Relaxed structures: CaSi on amorphous HfO2

The learned potential PET-MAD made the oxide and the electrode by melting and quenching. DFT then relaxed the atoms toward forces of 0.1 eV/Å.

A periodic stack of oxide and electrode (Ca21Hf42O84Si21), relaxed in r2SCAN:
168
Lattice="10.5 0 0 0 10.5 0 0 0 25.7189" pbc="T T T"
O 8.879 2.955 0.178
Hf 3.99 5.682 0.293
Hf 5.485 0.091 0.388
O 1.261 2.144 0.852
O 7.004 9.106 0.959
Hf 6.928 6.97 1.08
O 0.141 7.634 1.129
O 9.028 0.602 1.576
O 0.577 4.597 1.552
O 3.465 4.277 1.741
O 5.508 5.71 1.717
O 1.818 9.957 1.682
O 3.098 6.851 1.789
O 4.635 9.459 1.853
Hf 10.355 9.501 1.981
O 6.066 1.102 2.148
O 8.61 6.438 2.299
Hf 1.95 3.228 2.435
Hf 0.063 6.175 2.628
Hf 3.087 8.71 2.77
O 6.525 7.583 3.023
Hf 6.703 9.591 3.048
Hf 9.047 1.792 3.287
O 2.984 1.776 3.447
Hf 4.147 5.526 3.374
O 8.762 8.889 3.389
O 1.04 7.838 3.467
O 0.406 2.727 3.644
O 10.454 0.171 3.69
Hf 4.97 1.742 3.709
O 8.178 3.398 3.934
O 5.191 3.765 3.94
O 2.239 4.839 4.008
O 7.734 0.564 4.249
O 4.016 7.469 4.223
Hf 8.136 7.062 4.311
O 5.222 10.332 4.325
O 9.704 5.648 4.435
O 2.456 9.821 4.493
Hf 1.369 1.138 4.848
O 6.726 5.923 5.245
O 6.922 8.625 5.308
Hf 1.287 8.392 5.4
Hf 9.152 10.046 5.425
O 9.751 1.751 5.5
Hf 9.36 3.774 5.541
O 4.258 5.416 5.604
O 9.747 8.058 5.696
O 5.456 1.908 5.787
Hf 5.934 4.041 5.892
Hf 5.26 7.312 5.939
O 2.229 2.61 5.987
Hf 2.319 4.64 6.121
O 0.647 10.179 6.22
Hf 6.079 10.407 6.274
O 7.782 3.753 6.736
O 0.395 4.615 6.662
O 1.957 7.018 6.653
O 4.614 9.053 6.729
O 7.991 10.443 6.965
Ca 3.596 1.655 7.498
Ca 10.299 6.592 7.693
Si 4.393 4.181 8.317
Si 7.564 6.88 8.511
Ca 3.108 8.278 8.499
Si 5.304 6.361 8.7
Ca 7.441 3.897 9.046
Ca 8.437 9.701 9.012
Si 5.72 0.414 9.191
Si 3.509 0.316 10.143
Si 4.793 2.433 10.113
Si 0.332 8.061 10.386
Si 8.534 7.24 10.684
Ca 0.723 0.67 10.982
Ca 4.874 5.033 11.515
Ca 0.485 5.146 11.457
Ca 6.061 8.866 11.542
Si 8.022 5.209 11.87
Ca 2.532 8.479 12.477
Ca 8.144 2.425 12.829
Ca 3.704 1.587 12.862
Si 0.831 2.701 13.35
Ca 9.587 8.176 13.426
Si 2.555 4.544 13.56
Si 6.983 5.036 14.042
Si 0.625 0.333 14.215
Si 4.905 3.772 14.307
Si 4.785 9.73 14.266
Si 1.614 6.479 14.663
Si 7.05 9.083 14.718
Ca 9.759 4.789 15.041
Ca 4.651 6.73 14.991
Si 8.608 0.373 15.079
Si 7.629 6.816 15.461
Ca 2.039 2.44 16.05
Ca 2.331 9.124 16.04
Ca 5.993 1.43 16.126
Si 10.435 0.177 16.601
Si 4.582 4.043 16.595
Ca 2.216 5.651 17.721
Ca 8.223 8.623 17.665
Ca 6.622 5.543 18.037
O 5.556 1.315 18.491
Hf 4.346 2.895 18.901
O 8.483 10.442 19.058
O 6.303 8.868 19.173
O 0.45 5.152 19.296
O 8.051 6.739 19.365
O 3.121 4.582 19.596
O 5.37 6.405 19.695
Hf 10.315 0.043 19.787
Hf 6.611 0.214 19.781
Hf 1.389 3.39 19.792
O 2.989 1.984 20.183
O 10.458 2.022 20.153
O 1.778 9.946 20.314
O 5.579 3.844 20.351
Hf 9.547 5.978 20.45
O 10.12 8.385 20.547
Hf 6.614 7.609 20.706
O 8.799 4.177 21.042
O 7.432 1.55 21.13
Hf 4.253 5.492 21.058
O 5.141 0.357 21.328
Hf 1.539 8.167 21.378
Hf 3.194 0.433 21.503
O 2.511 6.402 21.52
Hf 7.019 3.402 21.65
O 7.266 9.428 21.631
O 9.894 0.265 21.803
O 1.216 3.514 21.836
O 8.204 6.981 22.008
O 0.123 6.24 22.172
O 5.193 7.094 22.217
O 3.237 8.986 22.178
Hf 10.024 2.328 22.282
Hf 9.138 8.894 22.545
O 3.681 4.326 22.659
Hf 6.673 0.554 22.971
O 0.703 8.736 23.044
O 5.683 2.441 23.104
Hf 1.684 5.14 23.073
O 7.218 4.688 23.2
O 2.758 1.231 23.29
O 8.211 2.252 23.342
O 10.024 4.066 23.564
Hf 8.935 5.879 23.699
Hf 4.242 8.12 23.784
O 8.28 10.158 23.877
Hf 3.905 2.838 24.056
O 5.379 9.826 24.112
O 0.221 1.674 24.259
O 9.287 7.764 24.288
O 2.81 6.627 24.362
O 2.246 3.896 24.724
O 0.416 5.837 24.788
Hf 7.104 3.558 24.866
O 2.61 9.133 24.916
Hf 0.836 7.871 24.96
O 6.858 1.358 25.226
O 5.132 4.01 25.243
Hf 1.911 0.502 25.33
Hf 9.001 0.934 25.269
O 5.293 7.139 25.303
Hf 0.274 3.668 25.459
O 7.843 5.497 25.463
O 3.84 1.278 25.643
O 0.043 9.927 25.582

A periodic stack of oxide and electrode (Ca21Hf42O84Si21), relaxed in r2SCAN:
168
Lattice="10.5 0 0 0 10.5 0 0 0 24.9546" pbc="T T T"
Hf 7.452 0.311 0.049
O 6.692 8.92 0.117
O 0.927 0.96 0.18
Hf 5.726 2.955 0.176
O 9.46 7.849 0.303
O 4.837 0.905 0.372
O 1.183 5.605 0.909
Hf 2.676 7.209 0.895
O 3.967 8.812 1.014
O 7.253 1.923 1.275
O 9.104 10.433 1.361
O 4.273 2.932 1.746
O 7.19 6.782 1.763
Hf 5.694 8.207 1.779
Hf 10.491 1.353 1.919
O 9.664 3.372 1.877
O 6.349 4.246 1.885
O 4.313 6.428 1.864
O 2.683 0.342 2.053
Hf 10.02 8.511 2.169
O 1.56 8.156 2.258
O 6.139 10.137 2.42
Hf 4.504 1.047 2.477
Hf 0.338 4.851 2.633
O 9.663 6.465 2.68
Hf 4.502 4.674 2.808
Hf 7.69 3.104 2.856
O 2.412 4.816 3.235
O 0.321 10.297 3.18
O 8.412 8.662 3.339
O 8.918 1.529 3.582
O 0.886 2.42 3.629
Hf 7.788 6.707 3.783
Hf 2.093 9.494 3.829
O 6.34 1.804 3.908
O 5.984 7.851 3.865
Hf 7.63 10.457 3.905
O 8.276 4.689 4.066
O 4 10.325 4.216
O 3.804 2.41 4.251
O 5.486 5.015 4.467
O 0.532 7.947 4.461
O 3.148 7.906 4.734
O 0.447 4.954 4.834
Hf 2.21 3.398 4.913
Hf 10.398 1.299 5.176
Hf 1.769 6.521 5.349
Hf 4.91 8.664 5.434
O 6.419 10.167 5.459
O 9.081 10.249 5.485
Hf 5.043 1.322 5.551
O 8.662 7.09 5.591
O 1.216 10.13 5.673
Hf 9.038 4.587 6.01
O 3.055 4.985 5.957
O 9.322 2.701 6.115
O 1.506 2.164 6.25
Hf 10.104 8.638 6.173
Hf 5.12 4.91 6.482
O 5.304 7.065 6.482
O 5.1 2.887 6.702
O 7.221 4.8 6.876
O 1.086 7.333 6.938
O 4.359 10.331 6.856
Ca 7.303 7.059 7.49
Ca 2.289 0.527 7.652
Ca 5.885 10.248 8.748
Ca 0.288 6.475 8.82
Si 8.981 8.971 8.938
Ca 7.318 3.817 9.16
Si 4.553 5.588 9.352
Si 0.757 9.471 9.615
Si 8.293 0.842 9.987
Si 8.151 6.819 10.124
Si 5.851 7.533 10.159
Si 4.683 1.792 10.492
Ca 1.855 3.642 10.547
Si 0.088 1.146 10.573
Si 5.022 4.076 11.104
Ca 2.875 7.359 11.238
Si 9.498 5.259 11.251
Si 6.45 0.534 11.731
Ca 2.523 0.265 11.861
Ca 9.349 8.989 11.879
Si 5.418 8.849 12.412
Si 3.375 4.883 12.738
Ca 6.85 6.065 12.729
Ca 8.871 2.709 12.796
Ca 5.208 2.597 13.544
Si 1.292 8.693 13.635
Ca 0.438 5.767 13.861
Ca 7.136 10.085 14.655
Ca 3.85 6.835 14.762
Si 9.662 8.608 14.75
Si 3.096 4.194 14.975
Ca 3.538 9.9 15.052
Si 7.7 4.968 15.473
Si 7.737 2.438 15.699
Si 9.726 3.735 15.702
Si 3.123 1.991 15.796
Ca 0.215 0.807 15.932
Si 1.231 8.084 15.925
Ca 5.315 3.771 16.879
Ca 1.59 4.589 17.386
Ca 8.986 8.038 17.566
O 7.227 9.672 17.943
O 9.621 1.074 18.066
Hf 8.565 4.601 18.145
Hf 7.663 1.241 18.175
O 5.408 2.007 18.342
Hf 3.404 1.398 18.503
Ca 2.632 8.299 18.471
O 1.904 2.762 18.671
O 4.104 10.036 18.693
O 5.39 4.649 19.004
O 8.089 6.421 18.99
O 4.873 7.571 19.017
O 10.417 4.624 19.071
O 7.821 3.055 19.18
O 2.471 5.901 19.175
O 1.464 0.218 19.287
O 0.114 7.745 19.27
Hf 5.839 9.354 19.329
Hf 0.348 1.915 19.518
Hf 4.277 5.981 19.995
O 6.75 0.685 20.146
Hf 5.681 2.971 20.14
Hf 0.729 5.976 20.378
O 3.9 2.042 20.515
Hf 0.421 9.397 20.48
O 9.655 0.637 20.797
O 2.079 8.11 20.761
Hf 7.99 6.978 20.945
O 6.482 8.416 21.034
O 1.202 2.205 21.334
O 4.415 4.34 21.361
O 9.357 5.473 21.385
O 9.281 8.541 21.368
O 6.91 2.839 21.755
O 1.79 4.945 21.783
O 6.729 5.596 21.767
Hf 7.91 1.053 21.936
O 4.345 6.987 21.915
Hf 2.897 2.993 22.155
O 0.908 9.783 22.45
O 9.316 2.548 22.639
Hf 8.225 4.211 22.606
Hf 2.575 7.961 22.695
O 0.609 7.058 22.785
O 6.687 10.361 22.972
Hf 0.485 1.378 23.125
Hf 5.028 5.362 23.1
Hf 5.884 8.559 23.062
O 7.992 7.585 23.152
O 2.693 1.246 23.261
O 4.01 9.285 23.291
Hf 9.861 8.611 23.38
O 9.143 0.108 23.608
O 1.239 3.316 23.691
O 4.281 3.599 23.787
Hf 0.915 5.227 23.821
O 2.92 6.256 23.976
O 6.797 4.528 24.143
O 9.32 5.193 24.13
O 5.756 6.838 24.29
O 1.815 8.675 24.574
Hf 7.803 6.476 24.847
Hf 2.983 10.495 24.85

A periodic stack of oxide and electrode (Ca21Hf42O84Si21), relaxed in r2SCAN:
168
Lattice="10.5 0 0 0 10.5 0 0 0 24.659" pbc="T T T"
Hf 8.324 6.911 0.015
O 6.34 0.836 0.142
O 1.863 5.898 0.776
O 9.765 5.726 0.903
O 9.517 8.456 0.87
Hf 5.825 9.478 0.897
O 7.212 5.435 1.019
O 4.408 5.813 1.074
O 2.603 3.465 1.222
Hf 10.136 1.381 1.417
O 8.058 2.562 1.422
Hf 0.78 7.551 1.383
O 5.055 2.744 1.542
O 3.891 0.159 1.588
O 7.205 7.89 1.585
O 1.784 9.265 1.613
O 10.417 3.377 1.723
Hf 8.631 4.442 2.185
O 4.803 8.32 2.248
Hf 5.866 6.501 2.263
O 1.345 1.089 2.44
O 6.994 10.227 2.436
Hf 6.454 1.67 2.479
Hf 2.997 5.264 2.624
Hf 8.623 8.898 2.793
Hf 3.177 2.006 2.885
O 2.352 7.292 2.97
O 9.547 0.211 3.064
O 10.153 7.463 3.095
Hf 3.184 9.268 3.18
O 7.045 5.38 3.521
O 4.972 1.196 3.701
O 3.923 3.732 3.673
O 4.555 6.077 3.82
O 7.073 2.795 4.004
O 9.333 4.606 4.034
O 1.503 5.246 3.979
O 1.575 2.605 4.267
O 2.863 0.542 4.436
Hf 0.649 0.727 4.434
O 8.041 7.969 4.431
O 1.364 9.203 4.374
Hf 0.972 7.193 4.659
Hf 5.591 4.398 4.803
O 4.344 9.019 4.999
Hf 0.483 3.954 5.165
Hf 8.27 6.054 5.267
O 9.789 2.136 5.516
Hf 4.715 0.685 5.627
O 6.311 6.582 5.774
O 6.735 0.558 5.886
O 10.311 5.937 5.889
Hf 7.794 2.271 5.992
O 5.174 2.681 5.984
Hf 4.389 7.145 5.95
O 7.372 4.317 6.066
O 2.368 7.142 6.114
Ca 7.099 8.912 6.29
O 4.37 5.032 6.392
Ca 2.326 9.491 6.578
O 1.66 3.802 6.852
O 3.394 1.176 7.153
Hf 3.586 3.287 7.221
Si 10.006 9.245 7.157
Ca 1.097 6.166 7.839
Ca 0.482 1.72 7.897
Ca 6.299 5.362 7.946
Si 8.651 7.375 7.997
Si 4.716 8.314 8.307
Si 8.265 2.695 8.763
Si 0.962 9.421 9.102
Ca 3.694 0.406 9.415
Si 10.154 4.039 9.485
Si 6.75 7.969 9.488
Si 4.297 3.587 9.739
Ca 8.526 10.221 9.697
Si 9.322 6.179 9.908
Si 6.725 3.57 10.324
Ca 3.732 6.544 10.74
Si 0.691 7.591 10.674
Si 7.107 5.958 10.797
Si 9.611 2.221 10.91
Si 0.846 0.423 11.03
Ca 1.937 3.207 11.635
Si 9.924 9.15 12.049
Ca 5.557 4.389 12.778
Ca 6.968 8.396 12.763
Ca 9.376 5.671 12.992
Ca 2.189 8.738 13.031
Ca 8.315 1.712 13.502
Si 2.643 5.346 13.644
Si 4.424 6.956 13.968
Si 9.819 8.407 14.289
Si 6.645 6.318 14.791
Si 8.083 9.837 15.312
Si 7.613 4.224 15.404
Ca 0.74 3.805 15.706
Ca 0.478 0.1 15.842
Ca 4.464 4.46 15.915
Ca 2.124 7.197 16.157
Ca 5.506 8.546 16.479
Ca 8.816 7.005 16.694
Ca 7.737 1.711 17.099
O 0.585 7.278 17.839
O 3.591 8.059 18.032
O 0.832 3.39 18.071
O 4.551 4.343 18.104
O 0.733 10.449 18.103
O 6.296 6.724 18.309
O 5.795 9.646 18.643
Hf 0.66 5.331 18.702
O 9.084 5.485 18.686
O 6.705 2.936 18.793
O 8.758 8.64 18.841
Hf 4.127 6.215 18.888
Hf 0.482 1.703 19.026
Hf 7.194 4.995 18.983
Hf 0.233 8.705 19.084
O 9.036 1.574 19.193
O 3.524 1.104 19.484
Hf 4.656 2.923 19.548
Hf 3.915 9.494 19.467
Hf 6.985 8.27 19.559
O 2.468 5.581 19.786
O 1.949 9.026 20.272
O 5.418 4.866 20.353
O 4.903 7.842 20.409
Hf 7.613 2.157 20.519
O 0.253 4.524 20.64
O 7.482 6.503 20.717
O 0.034 7.297 20.66
O 1.08 1.57 20.907
O 5.712 1.942 20.982
O 7.941 4.054 20.964
O 3.309 3.254 21.057
O 7.1 9.298 21.39
O 4.274 10.066 21.491
Hf 3.095 1.253 21.642
Hf 9.398 5.826 21.562
Hf 2.019 4.775 21.701
O 10.145 9.972 21.853
Hf 1.11 8.429 22.098
O 8.352 1.347 22.233
Hf 6.316 5.123 22.176
O 2.522 6.82 22.168
Hf 5.378 8.601 22.296
O 1.945 10.348 22.656
Hf 0.136 1.419 22.811
O 5.223 6.623 22.942
Hf 8.496 9.611 22.894
O 1.478 3.012 23.009
O 0.397 5.404 23.012
O 9.38 7.747 22.955
O 8.029 5.577 23.123
O 6.078 3.507 23.472
O 3.328 4.742 23.455
O 3.7 1.455 23.656
O 9.617 2.915 23.944
O 6.885 8.651 23.891
Hf 3.34 6.71 24.038
Hf 7.636 2.156 24.054
O 1.69 8.189 24.108
O 4.243 8.833 24.103
O 9.005 0.443 24.42
Hf 4.192 3.17 24.472
O 0.98 0.981 24.633
Hf 0.757 4.177 24.639
Hf 2.584 10.184 24.647

A periodic stack of oxide and electrode (Ca21Hf42O84Si21), relaxed in r2SCAN:
168
Lattice="10.5 0 0 0 10.5 0 0 0 25.6033" pbc="T T T"
O 10.128 0.18 0.044
O 5.351 0.292 0.007
Hf 3.849 1.733 0.048
Hf 3.619 7.155 0.2
Hf 7.837 7.171 0.398
O 1.868 1.239 0.521
O 9.537 5.849 0.646
O 7.757 10.077 0.907
O 9.739 2.784 0.982
O 4.664 5.609 0.951
O 3.581 9.005 1.119
O 5.043 3.035 1.176
O 1.862 6.449 1.21
Hf 7.962 1.645 1.428
O 7.189 5.283 1.438
O 6.068 7.777 1.439
O 1.182 9.338 1.703
Hf 5.612 9.771 1.668
Hf 9.685 9.386 1.861
O 3.829 1 2.113
Hf 9.167 4.532 2.068
O 8.551 7.74 2.319
O 9.268 0.649 2.75
O 6.366 0.963 2.729
O 7.938 3.075 2.788
Hf 5.8 5.968 2.777
O 0.493 4.398 2.941
Hf 2.638 10.063 2.943
Hf 2.175 5.647 3.028
Hf 4.669 2.66 3.135
O 2.969 3.753 3.15
O 3.932 6.644 3.292
O 4.746 9.508 3.535
O 1.511 0.981 3.841
O 5.87 4.188 3.89
O 8.504 5.42 3.861
O 10.088 8.925 3.936
Hf 1.137 2.877 4.18
Hf 8.338 7.578 4.32
O 6.302 7.183 4.354
O 1.474 6.393 4.725
O 2.494 8.905 4.664
O 7.712 9.545 4.678
Hf 9.273 0.444 4.796
Hf 7.816 3.603 4.818
Hf 6.005 0.205 4.874
O 4.559 1.631 4.85
O 9.767 2.582 4.858
Hf 4.333 7.921 4.992
O 7.513 1.581 5.25
O 2.14 3.575 5.694
Hf 0.751 8.33 5.678
O 9.419 7.289 5.994
O 5.192 9.338 6.144
O 3.981 6.447 6.224
O 10.252 10.044 6.324
O 7.684 4.741 6.457
Hf 2.148 5.427 6.647
Ca 3.528 2.198 6.789
O 0.281 4.868 7.152
O 1.488 7.395 7.256
Hf 9.148 5.769 7.399
Ca 5.754 5.76 7.538
Ca 5.186 9.924 8.319
Ca 9.551 9.987 8.624
Si 3.56 4.393 8.804
Si 2.226 0.518 8.87
Si 7.423 7.653 9.294
Ca 2.196 7.306 9.389
Si 3.829 2.243 9.753
Si 8.511 5.596 9.931
Si 5.084 7.74 10.133
Si 0.487 1.615 10.243
Ca 6.701 3.028 10.445
Si 1.22 9.804 10.649
Si 4.666 5.475 10.672
Si 6.714 9.342 10.943
Si 2.337 2.628 11.614
Ca 3.978 0.096 11.669
Si 2.804 5.012 12.101
Ca 10.364 4.348 12.167
Ca 7.301 6.835 12.306
Si 5.18 4.581 12.881
Ca 1.539 7.694 12.886
Ca 0.696 0.694 13.171
Si 5.907 2.306 13.223
Ca 5.992 9.909 14.107
Si 9.643 6.525 14.157
Ca 3.197 2.833 14.57
Ca 7.768 4.352 14.842
Si 2.958 9.674 14.8
Si 0.09 2.894 15.004
Ca 4.254 6.577 15.208
Si 7.935 7.837 15.296
Si 6.054 2.037 15.618
Si 0.536 5.228 15.676
Ca 8.701 0.62 15.833
Si 1.348 0.706 16.136
Ca 0.523 8.248 16.189
Ca 4.14 0.521 17.404
O 9.254 1.062 17.933
Ca 10.037 3.32 17.866
Ca 6.021 3.727 17.949
Ca 6.772 7.49 18.064
O 0.538 8.576 18.442
Hf 0.385 0.112 18.808
O 6.016 1.688 19.03
O 4.434 7.765 19.137
O 8.103 3.427 19.197
O 2.118 5.462 19.326
Hf 7.968 1.352 19.443
Hf 0.437 6.792 19.392
O 6.227 5.53 19.472
O 8.788 7.083 19.65
O 3.929 3.671 19.674
Hf 4.172 5.86 19.665
O 6.695 9.302 19.663
O 3.866 0.263 19.76
O 9.212 10.113 20.07
Hf 1.877 3.614 20.309
O 10.182 5 20.37
Hf 8.033 5.113 20.435
Hf 4.776 9.16 20.502
Hf 4.834 2.057 20.618
O 1.214 0.189 20.754
O 1.244 7.51 20.956
Hf 8.063 8.576 20.979
O 8.049 1.469 21.446
O 4.18 6.415 21.621
O 3.062 2.433 21.744
O 5.986 3.144 21.746
Hf 10.018 0.871 21.783
O 0.489 2.761 21.841
O 7.547 6.651 21.778
O 2.009 4.882 22.008
O 3.254 8.94 21.998
O 4.836 0.487 22.057
O 6.114 8.7 22.082
Hf 2.633 0.381 22.164
O 8.402 4.141 22.276
Hf 10.37 4.564 22.496
Hf 2.331 7.104 22.539
O 9.129 9.454 22.534
Hf 7.312 2.44 23.137
O 0.267 6.504 23.136
Hf 6.11 6.82 23.183
Hf 3.448 4.04 23.305
O 1.014 0.412 23.439
O 7.007 0.492 23.711
O 9.302 1.674 23.706
Hf 5.318 9.864 23.724
O 5.095 5.153 23.756
O 3.357 0.1 24.21
O 4.97 2.773 24.211
O 4.617 7.9 24.209
O 2.664 5.766 24.328
O 7.119 8.432 24.434
Hf 8.613 9.923 24.398
O 0.192 4.273 24.483
O 1.882 8.044 24.546
O 2.43 2.948 24.568
O 7.237 5.861 24.59
Hf 0.373 2.264 24.998
Hf 0.601 6.303 25.085
O 7.389 2.845 25.3
Hf 1.602 9.92 25.283
Hf 5.974 4.336 25.447
O 9.597 8.236 25.477

A periodic stack of oxide and electrode (Ca21Hf42O84Si21), relaxed in r2SCAN:
168
Lattice="10.5 0 0 0 10.5 0 0 0 24.6643" pbc="T T T"
Hf 6.25 3.804 0.11
O 7.882 5.121 0.137
Hf 1.214 1.22 0.298
Hf 2.39 4.316 0.385
Hf 0.055 8.274 0.536
Hf 7.983 0.953 0.734
O 1.662 9.82 0.834
O 9.169 9.591 1.132
O 6.24 2.057 1.204
O 10.488 4.725 1.217
O 9.892 1.614 1.262
O 7.22 7.377 1.267
O 1.65 7.453 1.616
O 1.761 2.532 1.818
O 4.18 9.558 1.928
O 6.058 4.714 1.957
Hf 8.032 5.58 2.115
O 6.914 10.189 2.107
O 2.611 4.993 2.218
O 9.686 7.219 2.173
O 8.153 3.387 2.358
Hf 10.078 3.152 2.678
Hf 8.073 8.596 2.737
Hf 2.388 8.97 2.847
Hf 0.846 6.056 2.94
O 4.34 1.643 3.124
Hf 6.031 3.031 3.152
O 1.227 10.415 3.394
Hf 5.411 10.411 3.452
Hf 2.819 2.997 3.553
O 9.434 5.174 3.648
O 7.499 6.805 3.638
O 1.081 4.168 3.99
O 1.478 7.548 4.2
O 6.696 1.432 4.342
O 4.464 3.891 4.297
O 9.624 2.096 4.371
O 3.917 9.181 4.383
O 9.18 9.329 4.4
O 6.56 9.019 4.521
O 6.964 4.007 4.723
Hf 10.458 0.301 4.825
O 2.002 2.132 5.189
Hf 8.072 5.672 5.179
O 5.856 6.185 5.639
Hf 7.933 2.419 5.774
Hf 4.899 7.959 5.75
Hf 1.147 3.904 6.139
O 9.099 4.144 6.2
Hf 5.087 4.4 6.247
O 8.645 7.233 6.269
Hf 7.893 9.098 6.256
O 1.004 9.979 6.273
O 8.669 0.526 6.425
O 0.873 5.895 6.432
Hf 1.222 7.917 6.359
O 3.095 4.319 6.558
O 3.132 7.726 6.694
O 6.344 2.932 6.952
O 5.97 9.033 6.954
Ca 2.624 0.956 7.127
Ca 9.582 5.673 7.968
Ca 2.556 5.908 8.305
Ca 9.893 0.353 8.526
Si 0.613 3.121 8.673
Si 5.298 5.767 8.91
Si 0.387 8.08 9.003
Ca 6.33 2.872 9.201
Ca 5.5 8.964 9.153
Si 8.402 8.519 9.322
Si 4.093 1.092 9.744
Si 1.749 1.409 9.831
Si 7.4 6.172 9.82
Si 7.744 10.449 10.732
Si 3.962 6.699 10.816
Ca 3.032 3.725 10.996
Ca 2.438 9.348 10.966
Ca 9.284 2.857 11.11
Ca 9.892 6.685 11.343
Si 7.13 4.841 11.829
Si 0.928 1.323 12.028
Ca 5.523 1.403 12.43
Ca 6.32 8.175 12.501
Si 4.991 5.515 12.577
Ca 9.345 10.111 13.386
Si 8.891 4.867 13.542
Si 1.929 0.077 13.768
Si 4.041 3.775 13.83
Ca 2.68 6.997 13.791
Si 4.074 9.732 13.816
Si 8.996 7.24 14.141
Ca 0.906 3.157 14.19
Ca 6.255 5.408 15.14
Si 2.819 4.782 15.645
Si 7.442 8.359 15.647
Si 0.651 0.169 15.727
Ca 3.637 1.749 15.925
Si 9.802 8.315 16.108
Ca 4.662 8.777 16.407
Ca 9.501 5.261 16.457
Ca 8.415 0.372 17.088
O 7.158 5.389 17.254
O 0.6 5.848 17.919
O 2.868 1.692 18.026
Ca 4.053 5.505 18.144
O 6.966 1.789 18.202
O 4.484 10.155 18.23
Hf 7.112 7.311 18.336
O 9.147 3.86 18.418
O 4.995 7.538 18.432
O 1.951 8.697 18.394
Hf 1.439 0.325 18.467
O 4.967 3.58 18.706
Hf 7.119 3.816 18.673
Hf 0.243 7.592 18.726
O 10 10.331 18.714
O 7.266 9.533 18.857
Hf 0.405 4.324 19.274
Hf 5.865 0.553 19.369
O 2.498 4.641 19.546
O 8.813 7.61 19.46
Hf 3.728 8.723 19.54
Hf 3.365 2.773 19.596
O 1.042 2.271 19.675
O 6.659 5.721 19.655
Hf 8.852 9.777 20.289
O 2.4 10.338 20.307
O 0.388 6.128 20.414
O 4.67 1.703 20.706
O 7.268 3.408 20.663
O 0.165 8.7 20.749
O 5.109 9.47 20.739
O 7.17 0.453 21.002
O 2.868 7.565 21.125
O 9.557 0.982 21.275
Hf 6.353 5.129 21.514
O 4.312 5.334 21.49
Hf 2.075 5.224 21.558
Hf 0.659 2.291 21.707
O 2.699 3.058 21.776
Hf 9.777 7.136 22.002
O 6.062 7.322 21.988
O 8.266 8.642 22.028
Hf 1.712 9.357 21.979
O 9.514 3.339 22.144
Hf 7.934 2.05 22.164
O 8.175 5.732 22.338
Hf 6.37 9.476 22.311
Hf 4.242 2.187 22.816
O 6.034 3.129 22.764
O 0.426 5.583 22.836
Hf 4.192 6.955 22.835
O 1.172 0.615 22.908
O 5.075 0.385 23.12
O 0.512 8.341 23.204
O 3.148 8.732 23.343
O 7.635 0.354 23.562
O 2.792 5.734 23.679
O 5.676 5.655 23.77
O 0.957 3.136 23.928
Hf 9.627 4.484 23.856
Hf 7.207 6.999 23.972
O 9.263 7.053 24.136
O 5.634 8.543 24.071
O 8.172 2.768 24.166
O 3.196 1.232 24.417
O 4.145 3.53 24.524
Hf 4.053 9.916 24.623
